Relaxed point defects in CdIn4SSb4 (Cm)

Each is one defect in a periodic cell, named by the atoms that it adds and removes. Nearby atoms may have rearranged, and its site needn't be the most stable one. Unless it was free, the lattice is the bulk crystal's, which may come from another functional.

One interstitial In atom (Cd5In21S5Sb20, charge +2, atomic moments summing to 0.6 μB), loosely relaxed in r2SCAN+rVV10:
51
Lattice="5.4698 0 -9.5849 9.4835 0 9.5327 7.4766 -11.403 -0.0261" pbc="T T T"
Cd 12.948 -11.291 -9.394
S 6.177 -2.04 -8
In 8.729 -2.264 -7.727
Sb 9.437 -4.566 -6.298
In 12.189 -9.108 -5.955
Sb 12.926 -11.358 -4.469
Sb 12.989 -6.854 -4.503
In 8.233 -9.125 -3.781
In 8.225 -4.539 -3.759
In 8.169 -0.019 -3.796
Sb 16.344 -9.121 -2.337
Sb 8.772 -6.836 -2.254
Sb 8.804 -2.266 -2.261
Sb 1.292 -0.01 -2.246
In 11.546 -6.797 -2.068
In 11.575 -2.242 -2.054
In 4.127 -4.569 -1.957
In 4.046 -0.061 -2.022
In 14.494 -6.96 -0.998
Sb 12.162 -9.171 -0.515
Sb 4.826 -6.832 -0.477
Sb 12.283 -4.494 -0.509
Sb 4.775 -2.282 -0.478
Sb 12.259 -0.011 -0.504
Cd 14.817 -9.962 -0.093
Cd 7.524 -6.852 0.241
Cd 7.476 -2.47 0.178
Cd 15.002 -4.129 0.278
S 15.625 -6.503 1.421
S 8.131 -9.086 1.478
S 8.137 -4.619 1.489
S 8.164 -0.28 1.541
In 18.163 -6.802 1.734
In 10.678 -4.514 1.784
In 10.724 -0.02 1.815
In 10.661 -9.162 1.856
Sb 11.53 -6.825 3.113
Sb 18.872 -9.092 3.19
Sb 11.483 -2.286 3.272
Sb 4.013 -0.001 3.307
In 14.302 -6.808 3.592
In 6.76 -4.566 3.664
In 14.274 -2.265 3.696
In 6.798 -0.009 3.72
Sb 14.977 -9.09 5.066
Sb 14.966 -4.567 5.111
Sb 7.503 -2.307 5.113
In 10.31 -6.824 5.611
In 10.218 -2.296 5.786
Sb 10.811 -4.586 7.313
In 13.673 -9.108 7.581

Cd in place of one S atom (Cd6In20S4Sb20, charge -2), loosely relaxed in r2SCAN+rVV10:
50
Lattice="5.4698 0 -9.5849 9.4835 0 9.5327 7.4766 -11.403 -0.0261" pbc="T T T"
Cd 5.409 0 -9.323
S 6.171 -2.234 -8.102
In 8.736 -2.214 -7.694
Sb 9.524 -4.579 -6.352
In 12.179 -9.184 -5.986
Sb 12.98 -6.921 -4.473
Sb 5.513 -4.534 -4.428
Sb 5.288 -0.041 -4.363
In 8.329 -9.179 -3.949
In 8.273 -4.586 -3.833
In 15.416 -11.381 -3.519
Sb 8.846 -6.907 -2.362
Sb 16.358 -9.014 -2.343
Sb 8.835 -2.346 -2.26
In 11.617 -6.897 -1.971
In 11.638 -2.248 -1.996
In 11.474 -11.395 -1.876
In 4.183 -4.491 -1.921
Sb 19.652 -11.363 -0.477
Sb 4.791 -6.848 -0.518
Sb 12.267 -4.565 -0.517
Sb 12.468 -9.151 -0.448
Sb 4.999 -2.203 -0.36
Cd 7.514 -6.959 0.115
Cd 14.993 -4.432 0.081
Cd 15.458 -8.931 0.31
Cd 7.955 -2.458 0.42
Cd 14.278 -11.339 1.038
In 17.211 -11.395 1.115
S 8.188 -9.156 1.452
S 15.687 -6.606 1.461
S 8.214 -4.783 1.517
In 10.774 -9.185 1.83
In 18.25 -6.922 1.814
In 10.789 -4.48 1.869
Sb 18.854 -9.413 2.962
Sb 11.398 -1.964 2.97
Sb 11.541 -6.827 3.197
Sb 11.155 -11.396 3.546
In 14.164 -2.312 3.582
In 14.332 -6.855 3.656
In 6.841 -4.595 3.707
In 6.49 -0.107 3.722
Sb 15.038 -9.215 4.983
Sb 7.537 -2.287 5.133
In 10.339 -2.209 5.587
In 10.294 -6.78 5.711
Sb 10.883 -4.455 7.208
Sb 18.195 -11.4 7.283
In 13.69 -9.15 7.448

Cd in place of one S atom (Cd6In20S4Sb20, charge -4), relaxed in r2SCAN+rVV10:
50
Lattice="5.4698 0 -9.5849 9.4835 0 9.5327 7.4766 -11.403 -0.0261" pbc="T T T"
Cd 13.017 -11.394 -9.376
S 6.091 -2.261 -8.008
In 8.636 -2.267 -7.632
Sb 9.591 -4.576 -6.286
In 12.17 -9.164 -5.862
Sb 13 -6.873 -4.427
Sb 5.513 -4.561 -4.327
Sb 5.568 -0.012 -4.337
In 8.215 -9.174 -3.86
In 8.301 -4.602 -3.776
In 15.822 -11.387 -3.693
Sb 8.817 -6.921 -2.277
Sb 8.87 -2.382 -2.171
Sb 1.414 -0.002 -2.214
Sb 16.366 -9.03 -2.129
In 11.713 -2.195 -2.002
In 11.594 -6.86 -1.949
In 4.191 -0.015 -1.837
Cd 14.655 -11.279 -0.746
Sb 4.799 -6.892 -0.464
Sb 12.269 -4.533 -0.491
Sb 19.789 -11.365 -0.407
Sb 12.424 -9.052 -0.385
Sb 4.798 -2.386 -0.334
Cd 7.514 -6.872 0.215
Cd 14.994 -4.476 0.154
Cd 7.643 -2.357 0.524
Cd 15.312 -9.041 0.859
In 9.823 -0.021 1.198
S 8.129 -9.109 1.533
S 15.758 -6.558 1.609
S 8.227 -4.679 1.592
In 10.701 -9.189 1.854
In 18.327 -6.937 1.919
In 10.812 -4.462 1.924
In 7.017 -0.047 2.592
Sb 18.894 -9.416 3.109
Sb 11.422 -1.974 3.103
Sb 11.57 -6.847 3.23
Sb 4.084 -0.019 3.365
In 14.165 -2.291 3.736
In 14.381 -6.918 3.805
In 6.928 -4.461 3.85
Sb 14.972 -9.417 4.932
Sb 7.453 -1.973 5.025
In 10.199 -2.217 5.667
In 10.319 -6.89 5.759
Sb 10.771 -4.515 7.213
In 13.734 -9.192 7.473
In 13.534 -4.585 7.636

Cd in place of one S atom (Cd6In20S4Sb20, charge -1, atomic moments summing to 0.5 μB), loosely relaxed in r2SCAN+rVV10:
50
Lattice="5.4698 0 -9.5849 9.4835 0 9.5327 7.4766 -11.403 -0.0261" pbc="T T T"
Cd 12.913 -11.393 -9.334
S 6.17 -2.236 -8.102
In 8.725 -2.233 -7.669
Sb 9.514 -4.579 -6.312
In 12.187 -9.162 -5.986
Sb 13.001 -6.91 -4.472
Sb 5.516 -4.513 -4.437
Sb 5.274 -0.029 -4.372
In 8.325 -9.182 -3.944
In 8.268 -4.61 -3.784
In 15.397 -11.393 -3.534
Sb 16.398 -9.052 -2.36
Sb 8.888 -6.935 -2.337
Sb 8.892 -2.324 -2.278
In 11.668 -6.876 -1.967
In 11.692 -2.249 -2.003
In 4.173 -4.526 -1.947
In 3.982 -0.003 -1.867
Sb 19.69 -11.383 -0.467
Sb 4.803 -6.847 -0.51
Sb 12.275 -4.558 -0.494
Sb 12.428 -9.179 -0.423
Sb 4.938 -2.227 -0.372
Cd 7.525 -6.958 0.114
Cd 15 -4.444 0.099
Cd 15.355 -8.849 0.202
Cd 7.815 -2.555 0.27
Cd 14.241 -11.363 0.968
In 17.285 -11.338 1.161
S 8.193 -9.148 1.464
S 15.692 -6.631 1.477
S 8.196 -4.762 1.513
In 18.261 -6.902 1.826
In 10.759 -9.193 1.879
In 10.77 -4.487 1.877
Sb 18.865 -9.382 2.974
Sb 11.37 -1.974 2.982
Sb 11.541 -6.825 3.211
In 14.156 -2.287 3.563
Sb 3.699 -0.012 3.58
In 14.328 -6.844 3.673
In 6.834 -4.583 3.717
In 6.514 -0.068 3.684
Sb 15.042 -9.201 4.99
Sb 7.542 -2.259 5.099
In 10.329 -2.215 5.603
In 10.307 -6.784 5.735
Sb 10.875 -4.459 7.222
Sb 10.71 0 7.31
In 13.731 -9.163 7.476

Cd in place of one S atom (Cd6In20S4Sb20, charge -3, atomic moments summing to 0.5 μB), loosely relaxed in r2SCAN+rVV10:
50
Lattice="5.4698 0 -9.5849 9.4835 0 9.5327 7.4766 -11.403 -0.0261" pbc="T T T"
Cd 13 -11.394 -9.338
S 6.103 -2.256 -8.013
In 8.654 -2.26 -7.651
Sb 9.566 -4.553 -6.249
In 12.222 -9.159 -5.862
Sb 12.999 -6.868 -4.419
Sb 5.493 -4.567 -4.351
Sb 5.56 -0.021 -4.336
In 8.209 -9.175 -3.859
In 15.819 -11.385 -3.732
In 8.252 -4.562 -3.735
Sb 8.803 -6.904 -2.289
Sb 8.855 -11.402 -2.22
Sb 16.376 -9.056 -2.154
Sb 8.831 -2.316 -2.099
In 11.579 -6.867 -1.96
In 11.682 -2.219 -2
In 4.159 -0.012 -1.841
Cd 14.618 -11.311 -0.759
Sb 4.796 -6.899 -0.489
Sb 12.251 -4.549 -0.486
Sb 19.776 -11.382 -0.435
Sb 12.44 -9.045 -0.403
Sb 4.828 -2.387 -0.348
Cd 7.508 -6.89 0.203
Cd 14.979 -4.481 0.159
Cd 7.654 -2.363 0.636
Cd 15.368 -9.05 0.748
In 17.435 -11.34 1.336
S 8.144 -9.121 1.523
S 15.749 -6.59 1.576
S 8.215 -4.716 1.604
In 10.719 -9.173 1.839
In 18.321 -6.9 1.9
In 10.799 -4.473 1.931
In 7.036 -0.091 2.554
Sb 18.944 -9.345 3.137
Sb 11.418 -2.002 3.138
Sb 11.561 -6.847 3.251
Sb 4.12 -0.009 3.332
In 14.176 -2.286 3.72
In 14.378 -6.927 3.77
In 6.908 -4.475 3.85
Sb 14.986 -9.437 4.859
Sb 7.43 -1.986 5.024
In 10.176 -2.22 5.69
In 10.3 -6.871 5.78
Sb 10.775 -4.508 7.234
In 13.743 -9.22 7.441
In 13.541 -4.584 7.618

Cd in place of one Sb atom (Cd6In20S5Sb19, charge -1), relaxed in r2SCAN+rVV10:
50
Lattice="5.4698 0 -9.5849 9.4835 0 9.5327 7.4766 -11.403 -0.0261" pbc="T T T"
In 8.612 -2.255 -7.726
Sb 9.471 -4.535 -6.316
In 12.357 -9.287 -6.072
In 4.946 -2.14 -6.067
Sb 12.915 -6.927 -4.551
Cd 5.517 -0.016 -4.543
In 8.295 -9.166 -3.866
In 15.629 -6.833 -3.826
In 8.162 -4.595 -3.818
In 8.099 -0.003 -3.383
Sb 9.176 -11.394 -2.416
Sb 8.811 -6.874 -2.334
Sb 16.326 -9.033 -2.196
Sb 8.852 -2.388 -2.192
In 11.59 -6.885 -2.054
In 12.046 -11.349 -1.971
In 4.122 -4.482 -2.01
In 11.646 -2.256 -2
Sb 12.231 -4.598 -0.552
Sb 19.79 -11.395 -0.519
Sb 4.761 -6.782 -0.52
Sb 12.306 -9.063 -0.383
Sb 4.809 -2.27 -0.388
Cd 7.633 -11.389 -0.054
Cd 7.476 -6.777 0.112
Cd 14.943 -4.63 0.08
Cd 15.01 -9.065 0.275
Cd 7.511 -2.328 0.268
S 8.136 -9.064 1.25
S 15.624 -2.323 1.18
S 15.552 -11.4 1.475
S 15.592 -6.775 1.481
S 8.117 -4.594 1.497
In 10.614 -9.144 1.846
In 18.148 -6.806 1.752
In 10.674 -4.604 1.777
In 10.664 -0.022 1.837
Sb 18.977 -9.087 3.126
Sb 11.533 -2.335 3.166
Sb 11.456 -6.868 3.258
Sb 3.69 0.001 3.476
In 14.267 -6.855 3.705
In 6.81 -4.556 3.733
In 6.615 -0.019 3.673
Sb 14.922 -4.498 5.019
Sb 14.99 -9.19 5.075
Sb 7.544 -2.23 5.115
In 10.335 -2.247 5.708
Sb 10.826 -4.557 7.226
In 13.659 -9.12 7.561

In in place of one S atom (Cd5In21S4Sb20, charge -1), relaxed in r2SCAN+rVV10:
50
Lattice="5.4698 0 -9.5849 9.4835 0 9.5327 7.4766 -11.403 -0.0261" pbc="T T T"
Cd 13.134 -11.382 -9.399
S 6.122 -2.254 -8.109
In 8.67 -2.294 -7.74
Sb 9.508 -4.57 -6.305
In 12.247 -9.12 -5.946
Sb 5.438 -0.022 -4.452
Sb 13.006 -6.885 -4.442
Sb 5.525 -4.582 -4.381
In 8.263 -4.528 -3.769
In 15.58 -11.366 -3.626
Sb 8.778 -6.889 -2.376
Sb 8.911 -11.388 -2.297
Sb 16.293 -9.044 -2.245
Sb 8.778 -2.274 -2.151
In 11.661 -11.391 -1.969
In 11.532 -6.87 -2.019
In 11.577 -2.289 -2.012
In 4.117 -4.508 -1.932
Sb 19.984 -11.392 -0.716
Sb 12.331 -9.078 -0.515
Sb 12.227 -4.579 -0.535
Sb 4.872 -2.257 -0.407
Cd 7.493 -6.931 0.109
Cd 14.945 -4.427 0.07
Cd 15.037 -8.736 0.293
Cd 7.587 -2.469 0.439
In 15.594 -11.178 1.3
S 8.155 -9.114 1.454
S 15.662 -6.537 1.476
S 8.179 -4.751 1.498
In 10.82 -0.116 1.469
In 10.724 -9.148 1.775
In 18.21 -6.869 1.783
In 10.745 -4.572 1.826
Sb 18.951 -9.237 3.097
Sb 11.539 -6.865 3.211
Sb 11.517 -2.245 3.189
Sb 3.725 -0.014 3.391
In 6.488 -0.177 3.48
In 14.286 -2.348 3.643
In 14.34 -6.878 3.67
In 6.842 -4.6 3.707
Sb 14.952 -9.288 4.954
Sb 7.461 -2.267 5.11
In 17.699 -9.189 5.634
In 10.307 -6.837 5.733
In 10.224 -2.217 5.71
Sb 10.832 -4.506 7.216
In 13.616 -9.127 7.456
Sb 14.257 -6.847 9.011

In in place of one S atom (Cd5In21S4Sb20, charge -3), loosely relaxed in r2SCAN+rVV10:
50
Lattice="5.4698 0 -9.5849 9.4835 0 9.5327 7.4766 -11.403 -0.0261" pbc="T T T"
Cd 5.569 -0.003 -9.418
S 6.156 -2.247 -8.081
In 8.717 -2.19 -7.719
Sb 9.572 -4.544 -6.421
In 12.299 -9.074 -5.91
Sb 5.49 -0.005 -4.452
Sb 13.011 -6.81 -4.444
Sb 5.511 -4.543 -4.386
In 8.297 -4.626 -3.935
In 8.223 -9.14 -3.764
In 8.183 -0.039 -3.645
Sb 8.812 -6.835 -2.3
Sb 8.854 -2.436 -2.349
Sb 1.453 -0.021 -2.256
Sb 16.25 -9.101 -2.222
In 19.048 -9.195 -2.01
In 11.574 -6.87 -1.989
In 11.635 -2.244 -1.972
In 4.22 -0.013 -1.938
Sb 19.83 -11.401 -0.458
Sb 12.362 -9.094 -0.5
Sb 12.278 -4.565 -0.514
Sb 4.725 -2.385 -0.505
Cd 14.993 -4.471 0.148
Cd 7.464 -2.653 0.081
Cd 7.477 -6.881 0.157
Cd 15.079 -8.853 0.4
In 7.929 -0.112 0.848
S 8.136 -9.108 1.448
S 15.692 -6.609 1.536
S 8.177 -4.716 1.508
In 17.975 -11.304 1.698
In 10.71 -9.174 1.77
In 18.257 -6.878 1.8
In 10.743 -4.503 1.82
Sb 11.531 -6.847 3.16
Sb 11.48 -2.167 3.191
In 14.315 -11.296 3.314
Sb 19.004 -9.149 3.256
Sb 11.424 -11.361 3.384
In 14.243 -2.312 3.638
In 14.314 -6.849 3.727
In 6.885 -4.465 3.744
Sb 14.959 -9.184 5.124
Sb 7.46 -2.097 5.12
In 10.308 -6.939 5.686
In 10.211 -2.263 5.721
Sb 10.715 -4.603 7.19
In 13.46 -4.599 7.536
Sb 14.248 -6.869 9.01

In in place of one S atom (Cd5In21S4Sb20, charge +2, atomic moments summing to 0.5 μB), relaxed in r2SCAN+rVV10:
50
Lattice="5.4698 0 -9.5849 9.4835 0 9.5327 7.4766 -11.403 -0.0261" pbc="T T T"
Cd 13.107 -11.378 -9.336
S 6.103 -2.234 -8.082
In 8.636 -2.293 -7.677
Sb 9.482 -4.552 -6.255
In 12.308 -9.105 -5.911
Sb 5.425 -0.031 -4.456
Sb 13.01 -6.868 -4.416
Sb 5.522 -4.556 -4.408
In 8.222 -9.14 -3.837
In 8.249 -4.597 -3.71
In 8.11 -0.029 -3.637
Sb 16.387 -9.098 -2.369
Sb 8.835 -11.371 -2.265
Sb 8.865 -6.908 -2.269
Sb 8.843 -2.278 -2.15
In 11.643 -6.91 -1.953
In 11.639 -2.336 -1.977
In 4.139 -0.005 -1.967
Sb 19.944 -11.394 -0.72
Sb 4.815 -6.853 -0.529
Sb 12.263 -4.603 -0.483
Sb 4.676 -2.297 -0.452
Sb 12.319 -9.206 -0.417
Cd 15.032 -8.618 0.001
Cd 14.972 -4.423 0.129
Cd 7.323 -2.765 0.145
Cd 7.512 -6.957 0.161
In 15.543 -11.39 0.991
S 15.675 -6.623 1.445
S 8.174 -9.135 1.486
S 8.125 -4.746 1.506
In 18.41 -11.275 1.571
In 18.23 -6.795 1.755
In 10.686 -4.526 1.811
In 10.718 -9.125 1.896
Sb 18.993 -9.074 3.188
Sb 11.521 -6.796 3.227
Sb 11.418 -2.179 3.167
Sb 3.831 -0.024 3.396
In 14.315 -6.823 3.628
In 14.223 -2.322 3.625
In 6.62 -0.131 3.554
In 6.805 -4.596 3.725
Sb 15.003 -9.201 4.907
Sb 7.491 -2.277 5.111
In 10.294 -6.79 5.749
In 10.242 -2.215 5.735
Sb 10.805 -4.497 7.254
In 13.703 -9.115 7.433
In 13.571 -4.59 7.537

In in place of one S atom (Cd5In21S4Sb20, charge -2, atomic moments summing to 0.5 μB), relaxed in r2SCAN+rVV10:
50
Lattice="5.4698 0 -9.5849 9.4835 0 9.5327 7.4766 -11.403 -0.0261" pbc="T T T"
Cd 13.109 -11.399 -9.416
S 6.134 -2.257 -8.095
In 8.692 -2.248 -7.743
Sb 9.536 -4.554 -6.361
In 12.284 -9.087 -5.918
Sb 5.462 -0.01 -4.45
Sb 13.01 -6.836 -4.439
Sb 5.521 -4.568 -4.388
In 8.214 -9.171 -3.846
In 8.283 -4.571 -3.848
In 8.139 -0.003 -3.621
Sb 8.797 -6.872 -2.35
Sb 1.441 -0.004 -2.271
Sb 16.262 -9.076 -2.227
Sb 8.812 -2.355 -2.248
In 11.671 -11.39 -1.969
In 11.555 -6.87 -2.001
In 11.604 -2.276 -2.004
Sb 19.935 -11.39 -0.633
Sb 12.354 -9.085 -0.504
Sb 12.252 -4.572 -0.523
Sb 4.803 -2.31 -0.467
Cd 7.483 -6.918 0.12
Cd 14.971 -4.462 0.112
Cd 7.53 -2.556 0.267
Cd 15.071 -8.865 0.375
In 8.059 -0.02 1.174
S 8.14 -9.116 1.448
In 18.217 -11.391 1.541
S 15.67 -6.596 1.492
S 8.177 -4.758 1.49
In 10.71 -9.144 1.763
In 18.227 -6.866 1.796
In 10.739 -4.537 1.822
Sb 18.994 -9.181 3.173
Sb 11.524 -6.852 3.195
Sb 11.504 -2.206 3.185
Sb 11.276 -11.384 3.363
In 6.602 -0.004 3.463
In 14.266 -2.333 3.648
In 14.318 -6.856 3.683
In 6.864 -4.534 3.707
Sb 14.942 -9.209 5.054
Sb 7.454 -2.185 5.099
In 10.303 -6.882 5.726
In 10.212 -2.236 5.705
Sb 10.775 -4.543 7.204
In 13.586 -9.131 7.52
In 13.531 -4.54 7.563
Sb 14.246 -6.84 9.019

In in place of one Sb atom (Cd5In21S5Sb19, charge -2), relaxed in r2SCAN+rVV10:
50
Lattice="5.4698 0 -9.5849 9.4835 0 9.5327 7.4766 -11.403 -0.0261" pbc="T T T"
Cd 12.975 -11.387 -9.388
In 8.685 -2.276 -7.76
Sb 9.45 -4.561 -6.311
In 12.33 -9.245 -5.943
In 4.854 -2.177 -5.933
Sb 12.954 -6.866 -4.518
In 5.526 -0.019 -4.441
In 15.629 -11.385 -3.789
In 8.256 -9.143 -3.802
In 15.68 -6.854 -3.787
In 8.203 -4.546 -3.772
Sb 16.377 -9.123 -2.294
Sb 8.851 -6.844 -2.306
Sb 8.887 -2.269 -2.287
Sb 1.347 -0.001 -2.225
In 11.627 -11.384 -2.116
In 11.632 -6.865 -2.012
In 4.156 -4.528 -1.983
In 11.64 -2.294 -1.986
Sb 12.254 -9.151 -0.493
Sb 4.812 -6.805 -0.463
Sb 12.281 -4.588 -0.493
Sb 4.776 -2.233 -0.479
Sb 12.272 0 -0.482
Cd 14.976 -9.111 0.12
Cd 14.998 -4.574 0.127
Cd 7.498 -2.281 0.134
Cd 7.532 -6.819 0.151
S 15.637 -2.309 1.34
S 15.623 -11.394 1.382
S 8.162 -9.071 1.383
S 15.587 -6.828 1.42
S 8.108 -4.541 1.442
In 10.694 -9.134 1.811
In 18.139 -6.848 1.777
In 10.658 -4.572 1.797
In 10.684 -0.011 1.827
Sb 18.968 -9.106 3.188
Sb 11.49 -2.317 3.214
Sb 11.455 -6.846 3.258
Sb 4.001 -0.005 3.303
In 14.272 -6.858 3.644
In 6.798 -0.005 3.6
In 6.796 -4.552 3.672
Sb 14.955 -4.549 5.041
Sb 14.993 -9.151 5.077
Sb 7.52 -2.261 5.106
In 10.266 -2.263 5.758
Sb 10.858 -4.561 7.258
In 13.662 -9.097 7.58

In in place of one Sb atom (Cd5In21S5Sb19, charge -1, atomic moments summing to 0.5 μB), relaxed in r2SCAN+rVV10:
50
Lattice="5.4698 0 -9.5849 9.4835 0 9.5327 7.4766 -11.403 -0.0261" pbc="T T T"
Cd 13.006 -11.392 -9.444
In 8.66 -2.285 -7.755
Sb 9.456 -4.561 -6.319
In 12.359 -9.214 -5.976
In 4.892 -2.21 -5.96
Sb 12.951 -6.862 -4.518
In 5.498 -0.016 -4.47
In 8.265 -9.138 -3.812
In 15.675 -6.831 -3.806
In 8.204 -4.569 -3.791
In 15.678 -11.386 -3.692
Sb 8.906 -11.401 -2.297
Sb 16.342 -9.086 -2.27
Sb 8.842 -6.85 -2.305
Sb 8.854 -2.305 -2.262
In 11.729 -11.379 -2.041
In 11.619 -6.867 -2.022
In 4.144 -4.522 -1.991
In 11.636 -2.279 -1.999
Sb 12.266 -9.121 -0.462
Sb 4.788 -6.811 -0.486
Sb 12.264 -4.584 -0.517
Sb 4.787 -2.256 -0.452
Sb 12.276 0.001 -0.494
Cd 7.509 -6.809 0.141
Cd 14.981 -4.588 0.117
Cd 14.979 -9.104 0.168
Cd 7.498 -2.29 0.181
S 8.15 -9.07 1.346
S 15.626 -2.311 1.304
S 15.607 -11.394 1.419
S 15.595 -6.821 1.428
S 8.117 -4.554 1.45
In 10.668 -9.119 1.819
In 18.147 -6.849 1.77
In 10.669 -4.568 1.787
In 10.684 -0.012 1.836
Sb 18.984 -9.107 3.189
Sb 11.509 -2.313 3.217
Sb 11.457 -6.841 3.25
Sb 3.907 -0.003 3.325
In 14.27 -6.859 3.64
In 6.752 -0.011 3.625
In 6.797 -4.552 3.669
Sb 14.958 -4.558 5.045
Sb 14.991 -9.157 5.067
Sb 7.519 -2.261 5.104
In 10.279 -2.265 5.752
Sb 10.85 -4.556 7.258
In 13.66 -9.113 7.559

In in place of one Cd atom (Cd9In41S10Sb40, charge +1), relaxed in r2SCAN+rVV10:
100
Lattice="-14.9533 0 0.0522 2.0068 11.403 9.5588 -2.0068 11.403 -9.5588" pbc="T T T"
In -2.024 11.406 -9.463
S -8.811 11.405 -8.077
In -6.28 11.402 -7.652
Sb -5.497 9.104 -6.268
Sb -5.5 13.702 -6.268
Sb -12.954 11.403 -6.232
In -2.698 9.141 -5.884
In -10.143 11.402 -5.87
In -2.702 13.66 -5.883
Sb -1.969 15.956 -4.453
Sb -1.968 6.847 -4.45
Sb -9.448 9.119 -4.41
Sb -1.964 11.401 -4.416
Sb -9.449 13.686 -4.41
In -6.712 4.568 -3.734
In -14.188 6.856 -3.705
In -6.714 9.121 -3.72
In -14.178 11.404 -3.69
In -6.715 13.686 -3.719
In -14.19 15.951 -3.705
In -6.712 18.241 -3.733
Sb -13.584 4.576 -2.2
Sb -6.111 6.839 -2.228
Sb -13.584 9.123 -2.197
Sb -6.112 11.404 -2.231
Sb -13.585 13.685 -2.197
Sb -6.111 15.969 -2.227
Sb -13.584 18.231 -2.201
In -3.338 6.858 -1.97
In -3.338 15.95 -1.972
In -10.808 4.575 -1.943
In -10.812 9.125 -1.933
In -3.341 11.405 -1.943
In -10.812 13.684 -1.933
In -10.809 18.233 -1.943
Sb -2.684 4.578 -0.455
Sb -2.677 9.123 -0.455
Sb -2.676 13.686 -0.455
Sb -2.684 18.23 -0.457
Sb -10.15 2.297 -0.433
Sb -10.156 6.846 -0.43
Sb -10.154 11.404 -0.433
Sb -10.156 15.962 -0.43
Sb -10.152 20.511 -0.433
Cd -7.439 2.283 0.228
Cd 0.024 4.543 0.191
Cd -7.446 6.843 0.225
Cd 0.031 9.116 0.201
Cd -7.446 11.404 0.225
Cd 0.031 13.693 0.202
Cd -7.446 15.965 0.225
Cd 0.024 18.264 0.191
Cd -7.441 20.525 0.228
S -14.31 2.199 1.483
S -6.824 4.563 1.484
S -14.296 6.825 1.504
S -6.821 9.124 1.485
S -14.297 11.405 1.506
S -6.821 13.687 1.485
S -14.295 15.986 1.506
S -6.823 18.248 1.484
S -14.309 20.61 1.483
In -4.281 4.572 1.839
In -4.274 9.121 1.836
In -4.273 13.686 1.836
In -4.279 18.234 1.838
In -11.722 2.262 1.87
In -11.749 6.841 1.865
In -11.751 11.403 1.858
In -11.748 15.965 1.865
In -11.723 20.543 1.87
Sb -10.974 4.559 3.307
Sb -3.49 6.845 3.283
Sb -10.961 9.126 3.305
Sb -3.496 11.403 3.276
Sb -10.961 13.68 3.305
Sb -3.489 15.962 3.283
Sb -10.973 18.247 3.307
In -0.683 6.828 3.643
In -0.691 11.402 3.638
In -0.682 15.976 3.644
In -8.16 4.555 3.681
In -8.152 9.116 3.681
In -8.152 13.689 3.681
In -8.159 18.25 3.68
Sb -7.443 6.836 5.141
Sb 0.024 9.119 5.097
Sb -7.455 11.403 5.145
Sb 0.025 13.686 5.098
Sb -7.443 15.969 5.141
In -12.202 9.07 5.832
In -4.711 11.404 5.816
In -12.202 13.738 5.832
Sb -4.114 9.129 7.324
Sb -11.551 11.404 7.281
Sb -4.114 13.68 7.323
In -1.338 9.069 7.565
In -1.339 13.74 7.565
In -8.761 11.404 7.652
Sb -0.758 11.404 9.072

Sb in place of one In atom (Cd10In39S10Sb41, charge +2), relaxed in r2SCAN+rVV10:
100
Lattice="-14.9533 0 0.0522 2.0068 11.403 9.5588 -2.0068 11.403 -9.5588" pbc="T T T"
Cd -1.997 11.408 -9.38
S -8.849 11.409 -8.058
In -6.289 11.406 -7.727
Sb -5.492 9.137 -6.271
Sb -12.974 11.408 -6.306
Sb -5.493 13.677 -6.271
In -2.684 9.061 -5.929
In -2.685 13.752 -5.93
In -10.112 11.406 -5.83
Sb -1.994 6.817 -4.431
Sb -9.433 9.103 -4.425
Sb -2.049 11.407 -4.429
Sb -9.433 13.71 -4.425
Sb -1.996 15.997 -4.431
In -14.214 6.806 -3.757
In -14.216 16.01 -3.758
In -6.71 4.557 -3.731
In -6.696 9.118 -3.726
Sb -14.226 11.407 -3.739
In -6.695 13.697 -3.726
In -6.71 18.255 -3.73
Sb -13.587 4.577 -2.195
Sb -6.134 6.838 -2.229
Sb -13.568 9.106 -2.206
Sb -6.109 11.408 -2.244
Sb -13.569 13.71 -2.207
Sb -6.133 15.976 -2.227
Sb -13.586 18.238 -2.195
In -3.367 6.821 -1.952
In -3.366 15.995 -1.95
In -10.817 4.55 -1.928
In -10.748 9.159 -1.942
In -3.347 11.408 -1.864
In -10.748 13.656 -1.941
In -10.816 18.264 -1.927
Sb -2.689 4.551 -0.457
Sb -2.688 18.265 -0.455
Sb -10.153 2.26 -0.416
Sb -10.19 6.85 -0.443
Sb -2.7 9.094 -0.447
Sb -10.143 11.408 -0.401
Sb -2.698 13.721 -0.448
Sb -10.19 15.964 -0.441
Sb -10.153 20.554 -0.416
Cd -7.435 2.292 0.228
Cd 0.012 4.588 0.195
Cd -7.46 6.858 0.225
Cd -0.017 9.16 0.234
Cd -7.421 11.408 0.23
Cd -0.015 13.657 0.233
Cd -7.461 15.958 0.225
Cd 0.014 18.23 0.195
Cd -7.436 20.523 0.228
S -14.317 2.294 1.491
S -6.823 4.578 1.485
S -14.297 6.876 1.491
S -6.822 9.129 1.484
S -14.284 11.41 1.521
S -6.821 13.69 1.484
S -14.297 15.944 1.491
S -6.822 18.241 1.485
S -14.316 20.526 1.492
In -11.789 2.354 1.845
In -4.27 4.567 1.842
In -4.27 18.245 1.843
In -11.787 20.462 1.846
In -11.756 6.872 1.868
In -4.281 9.123 1.863
In -11.74 11.408 1.901
In -4.28 13.689 1.863
In -11.756 15.944 1.87
Sb -10.95 4.587 3.298
Sb -3.493 6.84 3.286
Sb -10.957 9.125 3.324
Sb -3.486 11.406 3.282
Sb -10.956 13.69 3.325
Sb -3.491 15.972 3.287
Sb -10.949 18.228 3.299
In -0.688 6.872 3.639
In -0.687 15.941 3.639
In -8.141 4.595 3.682
In -8.15 9.131 3.684
In -0.682 11.406 3.667
In -8.149 13.68 3.684
In -8.14 18.216 3.682
Sb 0.03 9.127 5.123
Sb -7.439 11.405 5.148
Sb 0.03 13.684 5.123
Sb -7.441 6.861 5.16
Sb -7.44 15.95 5.159
In -4.704 11.406 5.827
In -12.193 9.121 5.855
In -12.193 13.693 5.856
Sb -4.116 9.128 7.328
Sb -11.594 11.407 7.349
Sb -4.117 13.684 7.328
In -1.344 9.132 7.593
In -8.826 11.407 7.607
In -1.345 13.683 7.593
Sb -0.69 11.407 9.097
